Relaxed structures from a DFT study of these cases:
- HfCl4 adsorbed on a full inhibitor layer of butylphosphonic acid (bound by BuPO3H2 → PC4H10O3* + ½ H2; 5.9 per nm²) on bare Mo(110)
- the reaction HfCl4 → HfCl3* + Cl* at a full inhibitor layer of butylphosphonic acid (bound by BuPO3H2 → PC4H10O3* + ½ H2; 5.9 per nm²) on bare Mo(110)
- the reaction [C4H9O3P]H* + HfCl4 → [C4H9O3P]HfCl3* + HCl at a full inhibitor layer of butylphosphonic acid (bound by BuPO3H2 → PC4H10O3* + ½ H2; 5.9 per nm²) on bare Mo(110)
- HfCl4 adsorbed on a full inhibitor layer of butylphosphonic acid (bound by BuPO3H2 → PC4H10O3* + ½ H2; 5.9 per nm²), less one molecule per cell, on bare Mo(110)
- the reaction HfCl4 → HfCl3* + Cl* at a full inhibitor layer of butylphosphonic acid (bound by BuPO3H2 → PC4H10O3* + ½ H2; 5.9 per nm²), less one molecule per cell, on bare Mo(110)
- the reaction [C4H9O3P]H* + HfCl4 → [C4H9O3P]HfCl3* + HCl at a full inhibitor layer of butylphosphonic acid (bound by BuPO3H2 → PC4H10O3* + ½ H2; 5.9 per nm²), less one molecule per cell, on bare Mo(110)

They can include metastable forms and reference structures, such as a clean host or a free molecule. Learned potentials proposed many of the starting structures, and made any amorphous part.

A slab (C36Cl4H90HfMo88O27P9), relaxed in r2SCAN+rVV10 with the first 44 atoms held:
255
Lattice="12.9631 0 0 -6.1003 11.8623 0 0 0 32.5" pbc="T T F"
Mo 6.482 0 6
Mo 9.15 0.539 6
Mo 11.819 1.078 6
Mo 1.525 1.618 6
Mo 4.194 2.157 6
Mo 6.863 2.696 6
Mo 9.532 3.235 6
Mo -0.762 3.774 6
Mo 1.906 4.314 6
Mo 4.575 4.853 6
Mo 7.244 5.392 6
Mo -3.05 5.931 6
Mo -0.381 6.47 6
Mo 2.288 7.01 6
Mo 4.957 7.549 6
Mo 7.625 8.088 6
Mo -2.669 8.627 6
Mo 0 9.166 6
Mo 2.669 9.706 6
Mo 5.338 10.245 6
Mo -4.957 10.784 6
Mo -2.288 11.323 6
Mo 0 0 8.223
Mo 2.669 0.539 8.223
Mo 5.338 1.078 8.223
Mo 8.007 1.618 8.223
Mo 10.676 2.157 8.223
Mo 0.381 2.696 8.223
Mo 3.05 3.235 8.223
Mo 5.719 3.774 8.223
Mo 8.388 4.314 8.223
Mo -1.906 4.853 8.223
Mo 0.763 5.392 8.223
Mo 3.431 5.931 8.223
Mo 6.1 6.47 8.223
Mo 8.769 7.01 8.223
Mo -1.525 7.549 8.223
Mo 1.144 8.088 8.223
Mo 3.813 8.627 8.223
Mo 6.482 9.166 8.223
Mo -3.813 9.706 8.223
Mo -1.144 10.245 8.223
Mo 1.525 10.784 8.223
Mo 4.194 11.323 8.223
Mo 6.496 0.002 10.439
Mo 11.807 1.102 10.43
Mo 4.174 2.143 10.443
Mo -0.393 6.465 10.437
Mo 2.293 6.995 10.435
Mo -2.665 8.609 10.418
Mo 0.014 9.164 10.445
Mo -2.279 11.35 10.444
Mo 9.146 0.532 10.487
Mo 1.548 1.642 10.479
Mo 6.882 2.703 10.465
Mo 9.519 3.241 10.456
Mo -0.766 3.778 10.466
Mo 1.893 4.309 10.471
Mo 4.569 4.857 10.466
Mo 7.236 5.38 10.478
Mo 9.897 5.91 10.475
Mo 4.973 7.575 10.472
Mo 7.606 8.075 10.455
Mo 2.677 9.713 10.454
Mo 5.34 10.24 10.454
Mo -4.957 10.794 10.451
Mo 0 0.009 12.513
Mo 5.663 3.689 12.482
Mo 8.838 7.055 12.547
Mo 1.145 8.064 12.523
Mo -3.829 9.665 12.5
Mo -1.095 10.242 12.482
Mo 5.35 1.053 12.63
Mo 8.041 1.589 12.598
Mo 10.656 2.191 12.628
Mo 0.382 2.682 12.633
Mo -1.945 4.903 12.571
Mo 0.688 5.417 12.649
Mo 3.444 5.898 12.55
Mo -1.59 7.578 12.642
Mo 3.829 8.635 12.607
Mo 4.199 11.321 12.612
Mo 2.74 0.569 12.686
Mo 6.125 6.551 12.712
Mo 6.538 9.172 12.748
Mo 1.494 10.72 12.726
Mo 3.078 3.225 12.769
Mo 8.383 4.314 12.857
O -3.474 10.887 14.305
O 7.825 0.175 14.433
O -1.357 8.946 14.388
O 6.987 10.742 14.4
Cl 6.409 4.795 14.453
O 3.229 4.902 14.498
O 1.153 9.171 14.462
O 6.259 7.982 14.603
O 3.065 1.97 14.666
O 10.817 2.412 14.742
O 5.374 1.024 14.785
O 0.356 2.397 14.812
O 0.783 5.386 14.818
O 3.799 8.432 14.821
O 4.134 11.568 14.853
O 9.24 4.624 15.033
H -2.842 7.034 15.02
P -4.7 10.886 15.249
P -0.147 9.247 15.291
H 1.126 1.18 15.448
H 2.892 7.461 15.438
H -0.376 11.479 15.35
P 8.925 0.17 15.508
H -0.278 4.738 15.535
P 2.161 5.355 15.506
P 4.282 1.753 15.583
H 9.52 2.208 15.558
P -0.926 2.679 15.607
P 5.136 8.392 15.581
H 5.006 10.539 15.622
O -0.304 10.65 15.929
O 1.352 0.37 16.01
O -2.994 6.862 15.992
O 8.937 1.612 16.12
O 4.731 3.155 16.075
O -0.937 4.161 16.077
O 2.474 6.764 16.061
P 9.176 5.524 16.236
H 7.963 8.759 16.249
O 5.384 9.803 16.204
H -0.355 7.173 16.391
H -3.398 9.405 16.473
C -4.459 9.666 16.527
O 7.73 6.015 16.613
H 2.233 10.028 16.628
H 11.876 0.625 16.71
H 1.859 3.336 16.672
H 4.898 6.318 16.673
C -0.054 8.174 16.715
H 5.33 3.349 16.85
H -2.355 11.634 16.814
C 2.132 4.349 16.98
C 5.141 7.327 17.012
H 1.007 8.099 16.959
C 2.566 11.015 16.955
C 4.078 0.776 17.076
C 12.061 1.641 17.073
H 7.161 5.344 17.074
H 3.174 4.303 17.306
H 6.191 7.297 17.309
H 3.589 10.869 17.322
H 5.128 0.661 17.376
H 0.145 1.649 17.383
H -2.126 4.748 17.742
C 9.76 4.872 17.801
H 0.233 5.002 17.819
H -1.902 8.554 17.758
H 0.672 11.582 17.83
H 9.319 3.874 17.897
H 3.306 8.086 17.949
C -4.835 10.158 17.929
O 6.109 4.239 18.006
C -0.83 8.615 17.955
H 7.065 10.406 17.957
H 2.24 1.257 18.078
H 10.156 1.877 18.082
C 1.263 4.846 18.143
C 1.728 11.572 18.102
C 4.309 7.756 18.235
H -0.606 9.661 18.186
H -4.297 11.081 18.153
H 8.122 0.744 18.301
C 3.313 1.338 18.26
C 11.222 1.928 18.309
H 3.535 2.396 18.4
H 1.642 5.811 18.489
H 4.917 9.785 18.554
H 11.429 2.937 18.669
H -3.272 6.781 18.799
H 4.166 6.858 18.841
H 7.927 8.189 18.755
H 1.087 2.842 18.896
H -0.756 6.705 18.93
H -3.451 8.883 18.938
C 9.373 5.755 18.994
C -4.516 9.121 18.991
H 5.281 11.774 19.035
H 8.287 5.798 19.099
C -0.464 7.737 19.148
H 6.078 8.597 19.061
C 5.015 8.827 19.065
H 1.735 9.675 19.107
H 0.628 7.717 19.249
C 1.305 3.839 19.291
C 1.945 10.724 19.347
C 11.556 0.927 19.41
H -2.438 11.378 19.365
C 3.688 0.6 19.543
P 5.979 4.195 19.508
H -0.336 0.982 19.64
H 3.006 10.763 19.606
H 7.108 2.121 19.734
H 2.33 3.788 19.659
H 4.729 0.846 19.784
H 8.189 3.474 20.022
O 4.602 3.74 20.092
C 7.194 3.085 20.242
H -0.674 3.886 20.166
O 6.09 5.566 20.246
C 9.995 5.288 20.308
H -1.911 5.553 20.317
H 0.05 11.129 20.32
H 9.669 1.147 20.435
C 0.353 4.114 20.442
H 9.971 4.193 20.362
H -2.168 8.155 20.431
C -4.857 9.586 20.403
H 7.159 10.129 20.42
H 1.753 0.726 20.511
C -1.078 8.186 20.464
C 4.579 8.962 20.517
C 1.118 11.15 20.546
H 3.498 8.939 20.639
C 2.8 0.962 20.721
C 10.737 1.163 20.666
H -0.786 9.208 20.706
H 0.388 5.154 20.764
H -4.09 10.256 20.792
H 7.465 0.304 20.856
H 2.872 2.024 20.946
H 4.945 9.9 20.939
H 10.963 2.136 21.108
H 4.996 8.162 21.129
H 8.011 8.745 21.092
Cl 2.619 6.432 21.217
H 0.608 3.497 21.307
H -0.756 7.546 21.288
H 10.924 0.404 21.428
H 1.294 10.494 21.402
C 9.309 5.875 21.533
H 9.349 6.966 21.522
H 3.088 0.418 21.623
Hf 4.536 5.176 21.639
H 8.254 5.6 21.572
C 6.96 2.952 21.75
H 6.105 2.295 21.932
H 6.686 3.94 22.163
H 8.44 1.483 22.31
H 9.011 3.138 22.366
H 9.789 5.541 22.455
C 8.151 2.499 22.588
Cl 3.719 3.56 23.143
Cl 5.783 6.428 23.209
C 7.828 2.557 24.075
H 6.977 1.915 24.314
H 7.566 3.573 24.376
H 8.676 2.232 24.679

A slab (C32Cl4H80HfMo88O24P8), relaxed in r2SCAN+rVV10 with the first 44 atoms held:
237
Lattice="12.9631 0 0 -6.1003 11.8623 0 0 0 32.5" pbc="T T F"
Mo 6.482 0 6
Mo 9.15 0.539 6
Mo 11.819 1.078 6
Mo 1.525 1.618 6
Mo 4.194 2.157 6
Mo 6.863 2.696 6
Mo 9.532 3.235 6
Mo -0.762 3.774 6
Mo 1.906 4.314 6
Mo 4.575 4.853 6
Mo 7.244 5.392 6
Mo -3.05 5.931 6
Mo -0.381 6.47 6
Mo 2.288 7.01 6
Mo 4.957 7.549 6
Mo 7.625 8.088 6
Mo -2.669 8.627 6
Mo 0 9.166 6
Mo 2.669 9.706 6
Mo 5.338 10.245 6
Mo -4.957 10.784 6
Mo -2.288 11.323 6
Mo 0 0 8.223
Mo 2.669 0.539 8.223
Mo 5.338 1.078 8.223
Mo 8.007 1.618 8.223
Mo 10.676 2.157 8.223
Mo 0.381 2.696 8.223
Mo 3.05 3.235 8.223
Mo 5.719 3.774 8.223
Mo 8.388 4.314 8.223
Mo -1.906 4.853 8.223
Mo 0.763 5.392 8.223
Mo 3.431 5.931 8.223
Mo 6.1 6.47 8.223
Mo 8.769 7.01 8.223
Mo -1.525 7.549 8.223
Mo 1.144 8.088 8.223
Mo 3.813 8.627 8.223
Mo 6.482 9.166 8.223
Mo -3.813 9.706 8.223
Mo -1.144 10.245 8.223
Mo 1.525 10.784 8.223
Mo 4.194 11.323 8.223
Mo 4.569 4.864 10.419
Mo 7.242 5.376 10.436
Mo 2.286 7.01 10.436
Mo 4.951 7.55 10.447
Mo 7.629 8.094 10.431
Mo -2.666 8.619 10.442
Mo 5.348 10.249 10.448
Mo -2.284 11.326 10.444
Mo 6.491 0.008 10.487
Mo 9.157 0.531 10.501
Mo 11.816 1.083 10.466
Mo 1.525 1.612 10.452
Mo 4.199 2.151 10.45
Mo 6.882 2.698 10.485
Mo 9.527 3.229 10.484
Mo -0.759 3.768 10.452
Mo 1.897 4.316 10.465
Mo 9.916 5.913 10.461
Mo -0.391 6.474 10.452
Mo -0.003 9.165 10.478
Mo 2.666 9.721 10.467
Mo -4.955 10.794 10.456
Mo 5.725 3.819 12.516
Mo 8.784 6.979 12.487
Mo 2.732 0.597 12.59
Mo 5.267 1.118 12.641
Mo 0.424 2.66 12.634
Mo 3.001 3.301 12.566
Mo -1.903 4.881 12.585
Mo 0.732 5.436 12.616
Mo 3.479 5.913 12.591
Mo 6.026 6.452 12.571
Mo 1.147 8.094 12.568
Mo 3.803 8.607 12.594
Mo 6.558 9.106 12.564
Mo -3.869 9.707 12.611
Mo -1.142 10.284 12.554
Mo 4.267 11.285 12.631
Mo 8.068 1.58 12.659
Mo 10.742 2.192 12.674
Mo 8.368 4.308 12.74
Mo -1.588 7.55 12.74
Mo 6.875 11.8 12.651
Mo 1.47 10.79 12.755
O 5.511 2.603 14.404
O 6.404 7.803 14.397
O -1.381 8.971 14.406
O 3.289 4.859 14.542
O 8.466 5.859 14.472
O 7.928 0.022 14.648
O 8.028 2.928 14.566
O -2 6.122 14.601
O 1.125 9.125 14.582
O 0.581 2.469 14.826
O 0.841 5.432 14.84
O 3.978 8.388 14.823
O -3.9 9.942 14.789
O 4.267 11.295 14.802
O 2.536 0.614 14.912
H 1.934 1.414 14.944
O 10.995 2.378 14.876
O -5.882 11.598 14.869
H -0.485 11.333 15.169
P 6.685 3.017 15.306
H 7.012 5.136 15.277
P -0.198 9.25 15.341
P 9.653 6.236 15.391
P 5.374 8.264 15.442
H -3.625 8.46 15.427
P -4.503 11.217 15.352
P 2.219 5.382 15.508
H 3.012 7.465 15.456
H 5.397 10.404 15.525
H -0.202 4.739 15.625
P 3.022 11.696 15.592
P -0.685 2.646 15.666
H 9.915 1.787 15.762
O 6.504 4.495 15.831
O -0.425 10.704 15.934
O -3.54 7.653 16.011
O 5.79 9.639 16.048
O 2.558 6.794 16.074
O -0.706 4.097 16.24
O 9.38 1.169 16.364
H -0.494 7.205 16.389
H 6.682 1.008 16.496
H 9.499 4.175 16.506
H 5.087 6.191 16.527
H 2.432 9.598 16.524
C 6.584 2.051 16.798
H 1.862 3.412 16.801
C 5.462 7.166 16.843
C -0.214 8.191 16.778
H 12.029 0.628 16.869
H 4.425 2.186 16.875
C 9.668 5.2 16.855
C 2.802 10.534 16.944
C 2.248 4.41 17.021
H 6.536 7.042 17.025
H 0.823 8.091 17.108
C -4.198 11.195 17.128
C -0.65 1.643 17.156
H -2.265 5.217 17.21
H -3.139 10.907 17.178
H 3.312 4.294 17.253
H 3.831 10.336 17.264
H 7.449 2.284 17.422
H 1.868 0.37 17.47
H 0.399 1.606 17.467
C 5.276 2.257 17.562
H -2.149 8.71 17.603
H 7.688 5.388 17.726
H 7.995 9.266 17.712
H 0.473 5.246 17.916
H 3.717 7.866 17.909
C -1.115 8.608 17.943
H 0.94 11.113 17.874
H 10.456 2.376 17.989
H 5.258 3.266 17.993
C 8.728 5.564 18.007
C -5.031 10.309 18.044
H 6.878 10.585 17.975
C 4.766 7.643 18.116
H 5.008 0.231 18.207
C 1.511 5.057 18.196
H 8.825 6.63 18.242
C 1.988 10.995 18.151
C 11.468 2.148 18.325
H -0.802 9.586 18.322
H 1.962 6.031 18.411
H 8.441 0.116 18.479
H 5.23 8.573 18.462
H -1.304 6.593 18.65
C 5.124 1.218 18.668
H -1.074 3.082 18.708
H 4.416 5.653 18.841
H 11.002 0.174 19.022
H 3.018 1.61 19.018
H 8.983 3.673 18.994
H 1.778 9.017 18.972
C -1.04 7.574 19.061
H 1.19 3.187 19.212
C 9.065 4.736 19.245
C 4.851 6.589 19.214
H 6.046 1.177 19.259
C 2.097 10.01 19.31
C 11.393 1.111 19.44
H 5.905 6.374 19.417
H 0 7.485 19.394
C 1.534 4.2 19.456
H 10.118 4.899 19.505
C -4.57 10.419 19.492
C 3.949 1.512 19.581
H 3.15 9.902 19.596
H -3.512 10.146 19.562
H 12.406 0.886 19.796
H 2.565 4.092 19.808
H -4.632 11.466 19.813
H -2.986 7.91 19.954
H 4.1 2.451 20.117
H 7.566 8.506 20.094
H -0.369 4.882 20.242
C -1.935 7.882 20.25
H 3.798 0.711 20.31
H 9.488 1.716 20.283
H 7.147 4.759 20.259
H 3.094 7.215 20.32
H 0.218 10.544 20.257
C 8.186 5.039 20.448
C 7.561 9.55 20.424
H 6.519 9.883 20.436
C 4.152 7.005 20.499
C 1.275 10.433 20.518
C 10.52 1.555 20.605
C 0.668 4.772 20.571
H 8.207 6.104 20.697
H -1.688 8.851 20.692
H 1.021 5.76 20.877
H 4.6 7.912 20.914
H 1.617 11.396 20.905
H 10.881 2.496 21.029
H -1.83 7.126 21.031
H 8.518 4.485 21.328
H 4.212 6.224 21.259
H 1.341 9.703 21.328
H 10.506 0.812 21.404
H 7.936 9.579 21.449
H 0.676 4.128 21.451
Cl 6.525 2.089 22.092
Cl -1.977 11.026 22.698
Cl 2.869 2.759 22.915
Hf 4.668 1.346 23.258
Cl 5.188 1.39 25.5

A slab (C32Cl4H80HfMo88O24P8), relaxed in r2SCAN+rVV10 with the first 44 atoms held:
237
Lattice="12.9631 0 0 -6.1003 11.8623 0 0 0 32.5" pbc="T T F"
Mo 6.482 0 6
Mo 9.15 0.539 6
Mo 11.819 1.078 6
Mo 1.525 1.618 6
Mo 4.194 2.157 6
Mo 6.863 2.696 6
Mo 9.532 3.235 6
Mo -0.762 3.774 6
Mo 1.906 4.314 6
Mo 4.575 4.853 6
Mo 7.244 5.392 6
Mo -3.05 5.931 6
Mo -0.381 6.47 6
Mo 2.288 7.01 6
Mo 4.957 7.549 6
Mo 7.625 8.088 6
Mo -2.669 8.627 6
Mo 0 9.166 6
Mo 2.669 9.706 6
Mo 5.338 10.245 6
Mo -4.957 10.784 6
Mo -2.288 11.323 6
Mo 0 0 8.223
Mo 2.669 0.539 8.223
Mo 5.338 1.078 8.223
Mo 8.007 1.618 8.223
Mo 10.676 2.157 8.223
Mo 0.381 2.696 8.223
Mo 3.05 3.235 8.223
Mo 5.719 3.774 8.223
Mo 8.388 4.314 8.223
Mo -1.906 4.853 8.223
Mo 0.763 5.392 8.223
Mo 3.431 5.931 8.223
Mo 6.1 6.47 8.223
Mo 8.769 7.01 8.223
Mo -1.525 7.549 8.223
Mo 1.144 8.088 8.223
Mo 3.813 8.627 8.223
Mo 6.482 9.166 8.223
Mo -3.813 9.706 8.223
Mo -1.144 10.245 8.223
Mo 1.525 10.784 8.223
Mo 4.194 11.323 8.223
Mo 4.197 2.154 10.441
Mo 4.573 4.86 10.423
Mo 7.247 5.371 10.44
Mo 2.286 7.004 10.435
Mo 7.63 8.098 10.426
Mo -2.665 8.62 10.432
Mo -2.281 11.332 10.441
Mo 6.493 0.001 10.486
Mo 9.157 0.531 10.499
Mo 11.815 1.085 10.469
Mo 1.523 1.614 10.456
Mo 6.878 2.682 10.484
Mo 9.522 3.222 10.487
Mo -0.765 3.766 10.457
Mo 1.889 4.313 10.457
Mo 9.916 5.914 10.466
Mo -0.392 6.47 10.459
Mo 4.953 7.555 10.452
Mo -0.001 9.159 10.474
Mo 2.669 9.72 10.47
Mo 5.347 10.257 10.452
Mo -4.954 10.796 10.451
Mo 5.692 3.843 12.503
Mo 8.787 6.996 12.48
Mo -1.147 10.249 12.531
Mo 2.736 0.594 12.583
Mo 0.421 2.659 12.633
Mo 3.013 3.296 12.566
Mo -1.911 4.873 12.584
Mo 0.741 5.424 12.621
Mo 3.461 5.915 12.566
Mo 6.036 6.502 12.557
Mo 1.143 8.087 12.568
Mo 3.802 8.61 12.597
Mo 6.555 9.129 12.561
Mo -3.862 9.704 12.607
Mo 4.265 11.298 12.643
Mo 5.278 1.079 12.686
Mo 8.033 1.606 12.662
Mo 10.717 2.185 12.684
Mo 8.354 4.317 12.733
Mo 6.874 11.801 12.661
Mo -1.581 7.547 12.753
Mo 1.483 10.775 12.752
O 8.462 5.844 14.397
O 6.414 7.852 14.386
O -1.375 9.013 14.415
O 7.791 2.879 14.607
O 3.288 4.775 14.602
O -2.001 6.104 14.594
O 1.132 9.165 14.561
O 1.833 11.855 14.644
O 5.614 1.452 14.812
O 0.569 2.462 14.825
O 3.97 8.351 14.85
O -3.899 9.922 14.783
O 4.271 11.309 14.84
O 2.551 0.595 14.901
H 1.956 1.396 14.933
O 10.979 2.401 14.887
O 5.651 4.007 14.854
O 0.861 5.405 14.87
O -5.871 11.586 14.875
H 4.657 4.173 14.956
P 6.421 2.661 15.254
P 9.621 6.198 15.346
P -0.183 9.288 15.34
P -4.49 11.202 15.348
P 5.382 8.268 15.442
H -3.641 8.418 15.419
H -0.286 11.482 15.405
H 3.053 7.422 15.486
P 2.213 5.341 15.561
H 5.338 10.406 15.552
P 3.009 11.707 15.607
P -0.692 2.627 15.674
H -0.219 4.715 15.676
H 9.869 1.819 15.765
O -3.573 7.606 15.995
O -0.378 10.704 16.004
O 2.608 6.736 16.113
O 5.754 9.643 16.071
O -0.687 4.064 16.296
H -0.478 7.2 16.314
O 9.331 1.201 16.362
H 9.376 4.119 16.396
H 5.21 6.156 16.499
H 2.364 9.646 16.586
C -0.195 8.171 16.737
H 11.986 0.588 16.822
H 1.885 3.347 16.823
C 9.605 5.121 16.778
C 5.536 7.149 16.825
C 6.509 2.626 17.045
H 6.616 7.085 16.993
C 2.769 10.578 16.984
C -0.659 1.584 17.135
C 2.266 4.344 17.058
H -2.328 5.076 17.129
H 0.841 8.061 17.067
C -4.168 11.168 17.122
H -3.111 10.869 17.158
H 5.302 0.872 17.341
H 7.442 2.124 17.313
H 4.371 2.341 17.316
H 3.338 4.234 17.266
H 3.79 10.347 17.309
H 0.392 1.503 17.426
H 6.585 3.661 17.395
H 1.914 0.338 17.483
H -2.131 8.659 17.579
C 5.313 1.912 17.676
H 7.641 5.411 17.658
H 7.999 9.238 17.661
C 8.693 5.492 17.947
H 3.77 7.806 17.891
C -1.097 8.545 17.916
H 0.935 11.288 17.892
H 10.498 2.394 18.01
C -5.006 10.271 18.024
H 6.908 10.568 17.972
H 0.511 5.093 18.057
C 4.822 7.599 18.1
H 8.856 6.537 18.23
C 1.973 11.099 18.18
C 11.492 2.08 18.329
C 1.571 4.947 18.276
H -0.783 9.51 18.329
H 5.269 8.538 18.445
H 8.493 0.193 18.509
H 1.993 5.937 18.476
H -1.314 6.51 18.564
H -0.989 2.962 18.764
H 8.834 3.542 18.835
H 4.503 5.607 18.84
H 10.877 0.114 18.921
C -1.027 7.475 19.001
H 1.64 9.137 19.003
C 8.976 4.584 19.141
C 5.347 1.949 19.197
C 4.921 6.556 19.203
H 1.343 3.067 19.303
H 0.015 7.358 19.32
C 2.011 10.112 19.343
H 4.3 0.067 19.435
C 11.352 0.989 19.384
H 10.038 4.676 19.401
H 5.976 6.362 19.417
H 3.253 1.484 19.533
H 6.322 1.587 19.543
C 1.708 4.079 19.522
H -3.482 10.016 19.522
C -4.528 10.334 19.468
H 5.261 2.984 19.55
H 3.054 9.948 19.64
H 12.349 0.661 19.701
C 4.24 1.097 19.796
H 2.769 3.971 19.781
H -4.544 11.375 19.811
H -2.957 7.813 19.931
H 7.545 8.442 20.049
H 7.069 4.657 20.173
C -1.902 7.767 20.21
H 9.525 1.709 20.303
H 3.152 7.189 20.284
H 0.149 10.728 20.273
C 8.122 4.87 20.366
C 7.58 9.481 20.394
H 6.551 9.851 20.422
H -0.129 4.716 20.479
C 4.207 6.979 20.479
C 1.198 10.581 20.542
C 10.543 1.434 20.593
C 0.94 4.653 20.705
H 8.202 5.917 20.672
H -1.639 8.725 20.667
H 4.317 1.068 20.884
H 1.286 5.663 20.942
H 4.652 7.889 20.89
H 1.576 11.534 20.923
H -1.794 6.995 20.975
H 10.997 2.308 21.069
H 8.431 4.253 21.212
H 4.259 6.204 21.247
H 10.476 0.645 21.345
H 7.965 9.481 21.416
H 1.232 9.859 21.36
H 1.059 4.04 21.598
Cl 0.819 1.095 22.166
Cl -2.24 10.832 22.909
Cl 4.019 2.801 23.209
Hf 2.718 0.903 23.476
Cl 2.075 0.753 25.683
